Relaxed point defects in Sc12Ni6Al (Im-3)

Each is one defect in a periodic cell, named by the atoms that it adds and removes. Nearby atoms may have rearranged, and its site needn't be the most stable one. Unless it was free, the lattice is the bulk crystal's, which may come from another functional.

One interstitial N atom (AlNNi6Sc12), relaxed in r2SCAN with the lattice free:
20
Lattice="4.4048 4.4048 -4.4048 4.4861 4.4861 4.5675 4.5674 -4.4861 4.4861" pbc="T T T"
Sc 4.293 2.686 -1.73
Ni 5.563 4.328 -0.064
Ni 4.623 1.075 0.148
Sc 7.217 2.544 0.19
Al 8.857 8.855 0.189
Sc 7.174 6.206 0.267
Ni 8.978 4.197 1.3
Sc 2.628 -0.119 1.748
Sc 6.29 -0.196 1.791
Sc 4.369 2.729 1.932
N 6.654 6.652 2.391
Sc 9.02 1.604 2.769
Sc 7.1 4.528 2.911
Sc 10.762 4.451 2.954
Ni 4.411 0.135 3.402
Sc 6.216 -1.874 4.434
Sc 6.173 1.788 4.511
Ni 8.767 3.258 4.553
Ni 7.827 0.004 4.765
Sc 9.097 1.647 6.432
